Relaxed structures: F-43m CdSe(110) on Fd-3m ZnCr2O4(110)

2 cells of CdSe(110) on 1 of ZnCr2O4(110), with [001] along [1-10]; the film is strained by −3.5% and −4.6% in the plane and +4.2% along its normal. The learned potential PET-MAD placed the film on the substrate, for up to three pairs of terminations. DFT then relaxed up to 6 Å on each side of the interface, with the rest of the substrate held and the rest of the film rigid, and the same atoms of each slab alone.

The interface (22 Cd, 28 Cr, 56 O, 22 Se and 14 Zn atoms), relaxed in r2SCAN+rVV10:
142
Lattice="5.899 0 0 0 8.2434 0 0 0 57.6" pbc="T T F"
O 0.013 5.864 6.574
O 0.001 2.295 6.976
Cr 0.004 4.18 7.009
Zn 0.002 7.149 7.993
O 1.529 0.111 8.308
O 4.374 0.111 8.306
O 1.392 3.936 8.348
O 4.508 3.94 8.343
Cr 1.342 1.935 8.383
Cr 4.558 1.937 8.379
Zn 2.95 4.939 8.598
O 2.952 1.991 9.489
Cr 2.953 8.187 9.572
O 5.898 2.176 9.75
Cr 0 4.127 9.838
O 0 6.064 9.875
O 2.95 6.27 9.893
Zn 2.949 3.043 11.206
O 1.359 4.211 11.247
O 4.539 4.211 11.246
Cr 1.462 6.216 11.23
Cr 4.438 6.215 11.23
O 1.643 8.156 11.214
O 4.256 8.156 11.214
Zn 0 0.934 11.283
O 0 6.109 12.557
O 2.95 6.256 12.557
Cr 2.95 0 12.698
Cr 0 4.122 12.698
O 2.95 1.987 12.838
O 0 2.135 12.838
O 1.615 0.074 14.172
O 4.284 0.074 14.172
Cr 1.475 2.061 14.172
Cr 4.424 2.061 14.172
O 1.334 4.048 14.172
O 4.565 4.048 14.172
Zn 2.95 5.152 14.172
Zn 0 7.213 14.172
O 2.95 1.987 15.507
O 0 2.135 15.507
Cr 2.95 0 15.647
Cr 0 4.122 15.647
O 0 6.109 15.788
O 2.95 6.256 15.788
Zn 0 1.03 17.122
Zn 2.95 3.091 17.122
O 1.334 4.196 17.122
O 4.565 4.196 17.122
Cr 1.475 6.183 17.122
Cr 4.424 6.183 17.122
O 1.615 8.17 17.122
O 4.284 8.17 17.122
O 0 6.109 18.456
O 2.95 6.256 18.456
Cr 2.95 0 18.597
Cr 0 4.122 18.597
O 2.95 1.987 18.737
O 0 2.135 18.737
O 1.615 0.074 20.072
O 4.284 0.074 20.072
Cr 1.475 2.061 20.072
Cr 4.424 2.061 20.072
O 1.334 4.048 20.072
O 4.565 4.048 20.072
Zn 2.95 5.152 20.072
Zn 0 7.213 20.072
O 2.95 1.987 21.406
O 0 2.135 21.406
Cr 2.95 0 21.546
Cr 0 4.122 21.546
O 0 6.109 21.687
O 2.95 6.256 21.687
Zn 0.005 0.995 23.012
Zn 2.973 3.068 23.032
O 1.366 4.192 22.979
O 4.577 4.189 23.018
Cr 1.49 6.189 23.017
Cr 4.429 6.186 23.012
O 1.63 8.166 23.028
O 4.281 8.166 23.013
O 0.013 6.085 24.312
Cr 0.051 4.117 24.431
O 2.975 6.264 24.384
Cr 2.977 0.018 24.557
O 0.078 2.142 24.635
O 3.046 2.014 24.698
O 1.43 4.07 25.844
O 1.57 0.108 25.943
O 4.364 0.166 25.856
Cr 1.525 2.046 25.932
Zn 5.836 7.257 25.861
Cr 4.564 2.045 26.015
O 4.695 4.072 25.954
Zn 3.082 5.193 25.995
Cr 0.191 4.376 27.244
O 0.177 2.335 27.291
O 5.887 6.202 27.503
Cd 1.865 7.569 28.094
Se 3.328 1.523 28.265
Se 2.786 5.166 28.424
Cd 1.274 2.526 29.334
Cd 4.866 6.181 29.626
Se 0.374 8.188 30.451
Cd 4.383 1.787 30.755
Se 5.823 4.011 30.866
Se 3.406 6.009 32.563
Cd 1.558 7.778 32.819
Se 2.936 1.794 32.864
Cd 1.698 4.111 32.881
Cd 4.46 1.841 35
Se 0.155 3.902 35
Cd 4.46 5.963 35
Se 0.155 8.024 35
Se 3.105 1.841 37.251
Cd 1.51 3.902 37.251
Se 3.105 5.963 37.251
Cd 1.51 8.024 37.251
Cd 4.46 1.841 39.502
Se 0.155 3.902 39.501
Cd 4.46 5.963 39.502
Se 0.155 8.024 39.501
Se 3.105 1.841 41.752
Cd 1.51 3.902 41.752
Se 3.105 5.963 41.752
Cd 1.51 8.024 41.752
Cd 4.46 1.841 44.003
Se 0.155 3.902 44.002
Cd 4.46 5.963 44.003
Se 0.155 8.024 44.002
Cd 1.567 3.908 46.191
Cd 1.567 8.029 46.191
Se 3.164 1.848 46.297
Se 3.164 5.97 46.297
Se 0.147 3.92 48.401
Se 0.147 8.041 48.401
Cd 4.447 1.858 48.646
Cd 4.447 5.98 48.646
Cd 1.984 3.919 50.184
Cd 1.984 8.041 50.184
Se 3.28 1.858 50.977
Se 3.28 5.979 50.977

The strained slab of F-43m CdSe(110) alone (22 Cd and 22 Se atoms), relaxed in r2SCAN+rVV10:
44
Lattice="5.899 0 0 0 8.2434 0 0 0 36" pbc="T T F"
Se 3.382 1.788 6.524
Se 3.383 5.91 6.525
Cd 2.087 3.849 7.318
Cd 2.088 7.971 7.318
Cd 4.55 1.788 8.854
Cd 4.55 5.91 8.855
Se 0.249 3.849 9.101
Se 0.248 7.972 9.101
Se 3.265 1.779 11.203
Se 3.264 5.9 11.203
Cd 1.668 3.838 11.31
Cd 1.668 7.96 11.31
Cd 4.56 1.771 13.499
Se 0.256 3.832 13.498
Cd 4.56 5.893 13.499
Se 0.256 7.954 13.498
Se 3.205 1.772 15.749
Cd 1.61 3.832 15.749
Se 3.205 5.893 15.749
Cd 1.61 7.954 15.749
Cd 4.56 1.771 18
Se 0.256 3.832 17.999
Cd 4.56 5.893 18
Se 0.256 7.954 17.999
Se 3.205 1.772 20.25
Se 3.205 5.893 20.25
Cd 1.61 3.832 20.25
Cd 1.61 7.954 20.25
Cd 4.56 1.771 22.501
Se 0.256 3.832 22.5
Cd 4.56 5.893 22.501
Se 0.256 7.954 22.5
Cd 1.667 3.838 24.689
Cd 1.667 7.96 24.689
Se 3.264 1.778 24.795
Se 3.264 5.9 24.795
Se 0.247 3.85 26.899
Se 0.247 7.971 26.899
Cd 4.547 1.788 27.145
Cd 4.547 5.91 27.145
Cd 2.084 3.849 28.682
Cd 2.084 7.971 28.682
Se 3.38 1.788 29.475
Se 3.38 5.91 29.475
